Relaxed structures: Pm-3m Ni3Si(110) on P-3m1 NiTe2(0001)

4 cells of Ni3Si(110) on 5 of NiTe2(0001), with [001] along [1-100]; the film is strained by −1.6% and −3.6% in the plane and +2.6% along its normal. The learned potential PET-MAD placed the film on the substrate, for up to three pairs of terminations. DFT then relaxed up to 6 Å on each side of the interface, with the rest of the substrate held and the rest of the film rigid, and the same atoms of each slab alone.

The interface (75 Ni, 20 Si and 30 Te atoms), relaxed in r2SCAN+rVV10:
125
Lattice="0 6.6667 0 -9.6226 -3.3334 0 0 0 40.32" pbc="T T F"
Te -7.698 -2.228 7.029
Te -5.774 1.106 7.029
Te -1.925 1.106 7.029
Te -3.849 4.439 7.029
Te 0 4.439 7.029
Ni -7.697 -0.007 8.356
Ni -3.848 -0.007 8.356
Ni -5.773 3.326 8.356
Ni -1.924 3.326 8.356
Ni 0.001 6.659 8.356
Te -5.775 -1.116 9.634
Te -7.699 2.217 9.634
Te -3.85 2.217 9.634
Te -0.001 2.217 9.634
Te -1.926 5.55 9.634
Te -7.698 -2.222 12.368
Te -5.774 1.111 12.368
Te -1.924 1.111 12.368
Te -3.849 4.444 12.368
Te 0 4.444 12.368
Ni -7.698 0 13.671
Ni -3.849 0 13.671
Ni 0 0 13.671
Ni -5.774 3.333 13.671
Ni -1.924 3.333 13.671
Te -5.774 -1.111 14.973
Te -7.698 2.222 14.973
Te -3.849 2.222 14.973
Te 0 2.222 14.973
Te -1.924 5.556 14.973
Te -7.684 -2.302 17.628
Te -5.784 1.035 17.604
Te -1.921 1.038 17.601
Te -0.011 4.38 17.62
Te -3.857 4.367 17.659
Ni -7.705 -0.063 18.845
Ni -3.854 -0.025 18.849
Ni -5.769 3.237 18.89
Ni -1.936 3.245 18.881
Ni -0.001 6.601 18.869
Te -9.594 -0.9 20.307
Te -7.742 2.403 20.347
Te -5.802 -0.962 20.41
Te -3.837 2.299 20.422
Te -1.929 5.732 20.358
Ni -0.071 0.442 21.81
Ni -7.333 0.548 21.978
Ni -2.518 3.933 22.024
Ni -4.922 0.671 22.122
Ni -4.912 3.981 22.078
Ni -7.276 4.067 22.133
Ni -0.138 4.069 22.143
Ni -2.477 0.709 22.151
Ni -8.624 -1.042 23.29
Ni -3.698 -1.031 23.34
Ni -8.456 2.32 23.317
Si -6.13 2.305 23.321
Si -1.307 2.328 23.346
Si -6.107 -1.004 23.405
Ni -3.729 2.328 23.367
Si -1.329 5.662 23.377
Ni -7.329 0.61 24.54
Ni -0.131 0.616 24.52
Ni -4.916 0.65 24.601
Ni -2.529 0.66 24.614
Ni -7.345 4.02 24.601
Ni -4.936 3.98 24.585
Ni -2.502 3.973 24.574
Ni -0.096 4.015 24.604
Si -8.538 -1.018 25.822
Si -3.721 -1.023 25.833
Si -8.531 2.323 25.821
Ni -6.149 2.308 25.811
Si -3.722 2.324 25.841
Ni -1.293 2.312 25.821
Ni -1.325 5.654 25.848
Ni -6.119 -1.011 25.858
Ni -0.106 0.648 27.076
Ni -7.34 0.651 27.078
Ni -4.926 0.661 27.095
Ni -2.517 0.658 27.098
Ni -7.329 3.981 27.092
Ni -4.926 3.972 27.085
Ni -2.521 3.975 27.082
Ni -0.116 3.986 27.094
Ni -8.534 -1.017 28.341
Si -6.128 -1.017 28.341
Ni -3.723 -1.017 28.341
Ni -8.534 2.316 28.341
Si -6.128 2.316 28.341
Ni -3.723 2.316 28.341
Si -1.317 2.316 28.341
Si -1.317 5.65 28.341
Ni -7.334 0.649 29.584
Ni -4.922 0.649 29.585
Ni -2.523 0.649 29.584
Ni -0.111 0.649 29.585
Ni -7.334 3.983 29.584
Ni -4.922 3.983 29.585
Ni -2.523 3.983 29.584
Ni -0.111 3.983 29.585
Si -8.533 -1.016 30.843
Ni -6.129 -1.016 30.811
Si -3.721 -1.016 30.843
Si -8.533 2.317 30.843
Ni -6.129 2.317 30.811
Si -3.721 2.317 30.843
Ni -1.317 2.317 30.811
Ni -1.317 5.65 30.811
Ni -7.337 0.65 32.113
Ni -4.925 0.65 32.115
Ni -2.526 0.65 32.113
Ni -0.114 0.65 32.115
Ni -7.337 3.984 32.113
Ni -4.925 3.983 32.115
Ni -2.526 3.984 32.113
Ni -0.114 3.983 32.115
Si -6.131 -1.016 33.189
Si -6.131 2.317 33.189
Si -1.32 2.317 33.189
Si -1.32 5.651 33.189
Ni -8.535 -1.016 33.329
Ni -3.724 -1.016 33.329
Ni -8.535 2.317 33.329
Ni -3.724 2.317 33.329

The strained slab of Pm-3m Ni3Si(110) alone (60 Ni and 20 Si atoms), relaxed in r2SCAN+rVV10:
80
Lattice="0 6.6667 0 -9.6226 -3.3334 0 0 0 25.6" pbc="T T F"
Ni -7.319 0.647 7.184
Ni -4.95 0.645 7.184
Ni -2.508 0.647 7.184
Ni -0.138 0.646 7.184
Ni -7.319 3.985 7.184
Ni -4.949 3.984 7.184
Ni -2.508 3.986 7.184
Ni -0.138 3.983 7.184
Si -6.134 -1.018 8.311
Si -6.134 2.316 8.307
Si -1.323 2.316 8.307
Si -1.322 5.649 8.311
Ni -8.543 -1.018 8.358
Ni -3.728 -1.018 8.362
Ni -8.537 2.315 8.358
Ni -3.729 2.315 8.355
Ni -7.337 0.648 9.635
Ni -4.928 0.649 9.636
Ni -0.117 0.646 9.636
Ni -2.526 0.652 9.635
Ni -7.338 3.985 9.635
Ni -4.928 3.98 9.636
Ni -2.526 3.98 9.635
Ni -0.117 3.983 9.636
Si -8.539 -1.018 10.865
Ni -6.132 -1.018 10.868
Si -3.728 -1.018 10.864
Si -8.539 2.315 10.864
Ni -6.135 2.315 10.866
Si -3.728 2.315 10.864
Ni -1.321 2.315 10.867
Ni -1.324 5.649 10.866
Ni -7.338 0.648 12.132
Ni -4.931 0.65 12.134
Ni -2.527 0.649 12.132
Ni -0.12 0.648 12.134
Ni -7.338 3.982 12.132
Ni -4.931 3.981 12.134
Ni -2.527 3.981 12.132
Ni -0.12 3.983 12.134
Ni -8.539 -1.018 13.381
Si -6.134 -1.018 13.381
Ni -3.728 -1.018 13.381
Ni -8.539 2.315 13.381
Si -6.134 2.315 13.381
Ni -3.728 2.315 13.381
Si -1.322 2.315 13.381
Si -1.322 5.649 13.381
Ni -7.339 0.648 14.624
Ni -4.928 0.648 14.626
Ni -2.528 0.648 14.624
Ni -0.116 0.648 14.626
Ni -7.339 3.982 14.624
Ni -4.928 3.982 14.626
Ni -2.528 3.982 14.624
Ni -0.116 3.982 14.626
Si -8.538 -1.017 15.883
Ni -6.134 -1.017 15.851
Si -3.727 -1.017 15.883
Si -8.538 2.316 15.883
Ni -6.134 2.316 15.851
Si -3.727 2.316 15.883
Ni -1.323 2.316 15.851
Ni -1.323 5.649 15.851
Ni -7.342 0.649 17.154
Ni -4.93 0.649 17.155
Ni -2.531 0.649 17.154
Ni -0.119 0.649 17.155
Ni -7.342 3.983 17.154
Ni -4.93 3.982 17.155
Ni -2.531 3.983 17.154
Ni -0.119 3.982 17.155
Si -6.136 -1.017 18.23
Si -6.136 2.316 18.23
Si -1.325 2.316 18.23
Si -1.325 5.65 18.23
Ni -8.54 -1.017 18.369
Ni -3.729 -1.017 18.369
Ni -8.54 2.316 18.369
Ni -3.729 2.316 18.369

The interface (75 Ni, 20 Si and 30 Te atoms), relaxed in r2SCAN+rVV10:
125
Lattice="0 6.6667 0 -9.6226 -3.3334 0 0 0 40.32" pbc="T T F"
Te -7.698 -2.228 6.739
Te -5.774 1.106 6.739
Te -1.925 1.106 6.739
Te -3.849 4.439 6.739
Te 0 4.439 6.739
Ni -7.697 -0.007 8.066
Ni -3.848 -0.007 8.066
Ni -5.773 3.326 8.066
Ni -1.924 3.326 8.066
Ni 0.001 6.659 8.066
Te -5.775 -1.116 9.344
Te -7.699 2.217 9.344
Te -3.85 2.217 9.344
Te -0.001 2.217 9.344
Te -1.926 5.55 9.344
Te -7.698 -2.222 12.078
Te -5.774 1.111 12.078
Te -1.924 1.111 12.078
Te -3.849 4.444 12.078
Te 0 4.444 12.078
Ni -7.698 0 13.38
Ni -3.849 0 13.38
Ni 0 0 13.38
Ni -5.774 3.333 13.38
Ni -1.924 3.333 13.38
Te -5.774 -1.111 14.683
Te -7.698 2.222 14.683
Te -3.849 2.222 14.683
Te 0 2.222 14.683
Te -1.924 5.556 14.683
Te -5.771 1.119 17.206
Te -7.774 -2.168 17.331
Te -3.782 4.498 17.335
Te -9.602 1.184 17.438
Te -1.951 1.179 17.448
Ni -5.778 3.357 18.439
Ni -7.662 0.043 18.645
Ni -3.887 0.042 18.66
Ni -0.026 0.079 18.705
Ni -1.904 3.416 18.697
Te -5.777 -1.221 19.902
Te -7.471 2.206 20.023
Te -4.099 2.209 20.036
Te -0.083 2.252 20.194
Te -1.852 5.583 20.191
Ni -7.552 -0.086 21.321
Ni -4.004 -0.086 21.326
Ni -9.279 3.29 21.309
Ni -2.28 3.287 21.307
Ni -5.774 1.616 22.204
Ni -5.782 -1.722 22.414
Ni -0.967 1.597 22.517
Ni -0.972 4.932 22.516
Si -8.122 -1.823 22.703
Si -8.239 1.642 22.7
Si -3.323 1.642 22.706
Si -3.441 4.843 22.703
Ni -9.367 -0.078 23.785
Ni -2.198 -0.081 23.783
Ni -6.967 0.001 23.762
Ni -4.599 -0.001 23.769
Ni -6.947 3.201 23.785
Ni -4.616 3.202 23.788
Ni -9.411 3.281 23.818
Ni -2.152 3.283 23.817
Si -5.782 -1.718 25.016
Ni -8.155 -1.737 25.058
Ni -8.201 1.603 25.099
Si -5.781 1.58 25.11
Ni -3.361 1.603 25.1
Si -0.976 1.598 25.073
Ni -3.407 4.929 25.061
Si -0.964 4.931 25.075
Ni -9.387 -0.086 26.321
Ni -6.98 -0.076 26.31
Ni -4.581 -0.076 26.312
Ni -2.174 -0.085 26.319
Ni -9.392 3.281 26.321
Ni -6.978 3.273 26.325
Ni -4.584 3.272 26.328
Ni -2.169 3.282 26.321
Si -8.187 -1.735 27.58
Ni -5.782 -1.735 27.58
Si -8.187 1.599 27.58
Ni -5.782 1.599 27.58
Si -3.376 1.599 27.58
Ni -0.97 1.599 27.58
Si -3.376 4.932 27.58
Ni -0.97 4.932 27.58
Ni -9.387 -0.068 28.818
Ni -6.979 -0.068 28.828
Ni -4.576 -0.068 28.818
Ni -2.168 -0.068 28.828
Ni -9.387 3.265 28.818
Ni -6.979 3.265 28.828
Ni -4.576 3.265 28.818
Ni -2.168 3.265 28.828
Ni -8.176 -1.734 30.066
Si -5.784 -1.734 30.075
Ni -8.176 1.599 30.066
Si -5.784 1.599 30.075
Ni -3.365 1.599 30.066
Si -0.973 1.599 30.075
Ni -3.365 4.933 30.066
Si -0.973 4.933 30.075
Ni -9.434 -0.068 31.287
Ni -4.622 -0.068 31.287
Ni -9.434 3.266 31.287
Ni -4.622 3.266 31.287
Ni -6.996 -0.068 31.371
Ni -2.185 -0.068 31.371
Ni -6.996 3.266 31.371
Ni -2.185 3.266 31.371
Si -8.123 -1.733 32.477
Si -8.123 1.601 32.477
Si -3.311 1.601 32.477
Si -3.311 4.934 32.477
Ni -5.774 -1.733 32.638
Ni -5.774 1.6 32.638
Ni -0.962 1.6 32.638
Ni -0.962 4.934 32.638
Ni -9.014 -0.066 33.622
Ni -4.203 -0.066 33.622
Ni -9.014 3.267 33.622
Ni -4.203 3.268 33.622

The strained slab of Pm-3m Ni3Si(110) alone (60 Ni and 20 Si atoms), relaxed in r2SCAN+rVV10:
80
Lattice="0 6.6667 0 -9.6226 -3.3334 0 0 0 25.6" pbc="T T F"
Ni -7.108 -0.066 6.712
Ni -4.464 -0.069 6.716
Ni -2.518 3.266 6.749
Ni -9.055 3.266 6.753
Ni -0.977 1.599 7.74
Ni -0.977 4.932 7.734
Ni -5.789 -1.772 7.781
Ni -5.788 1.638 7.781
Si -8.174 -1.711 7.863
Si -8.173 1.577 7.864
Si -3.404 1.58 7.864
Si -3.405 4.951 7.864
Ni -9.366 -0.067 8.963
Ni -2.215 -0.068 8.958
Ni -7.014 3.266 9.011
Ni -4.567 3.266 9.015
Ni -6.966 -0.067 9.09
Ni -4.614 -0.068 9.093
Ni -9.456 3.264 9.089
Ni -2.124 3.267 9.086
Si -5.789 -1.755 10.313
Ni -8.2 -1.733 10.305
Ni -8.201 1.597 10.307
Si -5.789 1.619 10.313
Ni -3.377 1.598 10.305
Si -0.978 1.599 10.304
Ni -3.376 4.934 10.307
Si -0.978 4.932 10.305
Ni -9.407 -0.069 11.545
Ni -2.169 -0.067 11.542
Ni -6.992 -0.068 11.566
Ni -4.584 -0.068 11.568
Ni -9.391 3.266 11.57
Ni -6.991 3.265 11.555
Ni -4.586 3.265 11.557
Ni -2.185 3.265 11.568
Si -8.195 -1.735 12.815
Ni -5.789 -1.735 12.815
Si -8.195 1.599 12.815
Ni -5.789 1.599 12.815
Si -3.383 1.599 12.815
Ni -0.978 1.599 12.815
Si -3.383 4.932 12.815
Ni -0.978 4.932 12.815
Ni -9.395 -0.068 14.052
Ni -6.987 -0.068 14.062
Ni -4.583 -0.068 14.052
Ni -2.175 -0.068 14.062
Ni -9.395 3.265 14.052
Ni -6.987 3.265 14.062
Ni -4.583 3.265 14.052
Ni -2.175 3.265 14.062
Ni -8.184 -1.734 15.301
Si -5.791 -1.734 15.31
Ni -8.184 1.599 15.301
Si -5.791 1.599 15.31
Ni -3.372 1.599 15.301
Si -0.98 1.599 15.31
Ni -3.372 4.933 15.301
Si -0.98 4.933 15.31
Ni -9.441 -0.068 16.521
Ni -4.63 -0.068 16.521
Ni -9.441 3.266 16.521
Ni -4.63 3.266 16.521
Ni -7.003 -0.068 16.606
Ni -2.192 -0.068 16.606
Ni -7.003 3.266 16.606
Ni -2.192 3.266 16.606
Si -8.13 -1.733 17.711
Si -8.13 1.601 17.711
Si -3.319 1.601 17.711
Si -3.319 4.934 17.711
Ni -5.781 -1.733 17.872
Ni -5.781 1.6 17.872
Ni -0.97 1.6 17.872
Ni -0.97 4.934 17.872
Ni -9.021 -0.066 18.856
Ni -4.21 -0.066 18.856
Ni -9.021 3.267 18.856
Ni -4.21 3.268 18.856

The interface (75 Ni, 20 Si and 30 Te atoms), relaxed in r2SCAN+rVV10:
125
Lattice="0 6.6667 0 -9.6226 -3.3334 0 0 0 40.32" pbc="T T F"
Te -7.698 -2.228 6.876
Te -5.774 1.106 6.876
Te -1.925 1.106 6.876
Te -3.849 4.439 6.876
Te 0 4.439 6.876
Ni -7.697 -0.007 8.202
Ni -3.848 -0.007 8.202
Ni -5.773 3.326 8.202
Ni -1.924 3.326 8.202
Ni 0.001 6.659 8.202
Te -5.775 -1.116 9.481
Te -7.699 2.217 9.481
Te -3.85 2.217 9.481
Te -0.001 2.217 9.481
Te -1.926 5.55 9.481
Te -7.698 -2.222 12.215
Te -5.774 1.111 12.215
Te -1.924 1.111 12.215
Te -3.849 4.444 12.215
Te 0 4.444 12.215
Ni -7.698 0 13.517
Ni -3.849 0 13.517
Ni 0 0 13.517
Ni -5.774 3.333 13.517
Ni -1.924 3.333 13.517
Te -5.774 -1.111 14.819
Te -7.698 2.222 14.819
Te -3.849 2.222 14.819
Te 0 2.222 14.819
Te -1.924 5.556 14.819
Te -9.603 0.999 17.42
Te -5.761 0.995 17.417
Te -7.68 -2.233 17.509
Te -1.91 1.075 17.519
Te -3.827 4.409 17.523
Ni -5.765 3.258 18.65
Ni -9.597 3.261 18.654
Ni -7.682 -0.02 18.791
Ni -3.815 0.002 18.768
Ni -1.926 3.334 18.775
Te -7.679 2.32 19.973
Te -4.013 2.325 20.204
Te -1.728 5.654 20.202
Te -5.646 -0.851 20.337
Te -0.088 2.48 20.337
Ni -0.545 0.67 22.024
Ni -5.167 4.004 22.02
Ni -5.22 0.873 22.126
Ni -0.502 4.207 22.125
Si -7.676 -2.659 22.419
Si -2.853 0.781 22.509
Si -7.67 0.892 22.456
Si -2.865 4.118 22.51
Ni -8.88 -0.905 23.389
Ni -6.462 -0.911 23.383
Ni -4.085 -0.886 23.515
Ni -1.635 2.447 23.513
Ni -8.907 2.477 23.573
Ni -6.435 2.482 23.569
Ni -4.079 2.453 23.598
Ni -1.639 5.787 23.601
Ni -7.671 -2.518 24.811
Ni -7.669 0.759 24.781
Si -5.272 0.768 24.809
Ni -2.857 0.785 24.848
Si -0.447 0.808 24.831
Si -5.271 4.141 24.831
Ni -2.862 4.118 24.848
Si -0.448 4.1 24.812
Ni -8.873 -0.869 26.045
Ni -6.467 -0.869 26.044
Ni -4.066 -0.878 26.067
Ni -8.868 2.442 26.064
Ni -6.472 2.443 26.063
Ni -4.064 2.448 26.092
Ni -1.653 2.455 26.067
Ni -1.655 5.783 26.093
Si -7.67 -2.546 27.339
Si -7.67 0.785 27.349
Ni -5.269 0.783 27.323
Ni -0.444 0.789 27.316
Ni -5.274 4.122 27.315
Ni -0.45 4.116 27.323
Si -2.858 0.786 27.355
Si -2.86 4.119 27.354
Ni -8.873 -0.881 28.582
Ni -6.468 -0.881 28.582
Ni -4.062 -0.881 28.582
Ni -8.873 2.452 28.582
Ni -6.468 2.452 28.582
Ni -4.062 2.452 28.582
Ni -1.656 2.452 28.582
Ni -1.656 5.786 28.582
Ni -7.67 -2.547 29.826
Ni -7.67 0.786 29.826
Si -5.264 0.787 29.829
Ni -2.859 0.786 29.826
Si -0.453 0.787 29.829
Si -5.264 4.12 29.829
Ni -2.859 4.12 29.826
Si -0.453 4.12 29.829
Ni -8.875 -0.88 31.053
Ni -6.47 -0.88 31.056
Ni -4.064 -0.88 31.053
Ni -8.875 2.453 31.053
Ni -6.47 2.453 31.056
Ni -4.064 2.453 31.053
Ni -1.659 2.453 31.056
Ni -1.659 5.787 31.056
Ni -5.266 0.787 32.311
Ni -0.454 0.787 32.311
Ni -5.266 4.12 32.311
Ni -0.454 4.12 32.311
Si -7.669 -2.546 32.368
Si -7.669 0.788 32.368
Si -2.857 0.788 32.368
Si -2.857 4.121 32.368
Ni -8.843 -0.879 33.483
Ni -6.495 -0.88 33.487
Ni -4.032 -0.879 33.483
Ni -8.843 2.454 33.483
Ni -6.495 2.453 33.487
Ni -4.032 2.454 33.483
Ni -1.683 2.453 33.487
Ni -1.683 5.787 33.487

The strained slab of Pm-3m Ni3Si(110) alone (60 Ni and 20 Si atoms), relaxed in r2SCAN+rVV10:
80
Lattice="0 6.6667 0 -9.6226 -3.3334 0 0 0 25.6" pbc="T T F"
Ni -5.264 0.783 7.202
Ni -0.453 0.783 7.201
Ni -5.264 4.117 7.201
Ni -0.453 4.116 7.202
Si -7.671 -2.55 7.368
Si -7.67 0.783 7.369
Si -2.86 0.783 7.369
Si -2.859 4.117 7.369
Ni -8.877 -0.885 8.414
Ni -6.464 -0.884 8.413
Ni -4.066 -0.885 8.414
Ni -8.877 2.449 8.414
Ni -4.066 2.45 8.414
Ni -1.652 2.45 8.413
Ni -6.464 2.451 8.413
Ni -1.653 5.784 8.413
Ni -7.67 -2.55 9.736
Ni -7.67 0.783 9.736
Si -5.264 0.783 9.715
Ni -2.859 0.783 9.736
Si -0.453 0.783 9.716
Si -5.264 4.116 9.717
Ni -2.858 4.116 9.736
Si -0.453 4.116 9.716
Ni -8.876 -0.883 10.954
Ni -6.464 -0.884 10.954
Ni -4.064 -0.884 10.954
Ni -8.875 2.449 10.954
Ni -6.464 2.449 10.954
Ni -4.064 2.45 10.954
Ni -1.653 2.449 10.954
Ni -1.653 5.783 10.954
Si -7.67 -2.551 12.235
Si -7.67 0.783 12.235
Ni -5.264 0.783 12.212
Si -2.858 0.783 12.235
Ni -0.453 0.783 12.211
Ni -5.264 4.116 12.211
Si -2.858 4.116 12.235
Ni -0.453 4.116 12.212
Ni -8.872 -0.884 13.465
Ni -6.467 -0.884 13.465
Ni -4.061 -0.884 13.465
Ni -8.872 2.449 13.465
Ni -6.467 2.449 13.465
Ni -4.061 2.449 13.465
Ni -1.655 2.449 13.465
Ni -1.655 5.782 13.465
Ni -7.669 -2.55 14.71
Ni -7.669 0.783 14.71
Si -5.263 0.783 14.712
Ni -2.858 0.783 14.71
Si -0.452 0.783 14.712
Si -5.263 4.117 14.712
Ni -2.858 4.117 14.71
Si -0.452 4.117 14.712
Ni -8.875 -0.883 15.936
Ni -6.469 -0.883 15.939
Ni -4.063 -0.883 15.936
Ni -8.875 2.45 15.936
Ni -6.469 2.45 15.939
Ni -4.063 2.45 15.936
Ni -1.658 2.45 15.939
Ni -1.658 5.783 15.939
Ni -5.265 0.783 17.194
Ni -0.454 0.783 17.194
Ni -5.265 4.117 17.194
Ni -0.454 4.117 17.194
Si -7.668 -2.549 17.251
Si -7.668 0.784 17.251
Si -2.857 0.784 17.251
Si -2.857 4.118 17.251
Ni -8.842 -0.883 18.367
Ni -6.494 -0.884 18.371
Ni -4.031 -0.883 18.367
Ni -6.494 2.45 18.371
Ni -1.683 2.45 18.371
Ni -8.842 2.451 18.367
Ni -4.031 2.451 18.367
Ni -1.683 5.783 18.371
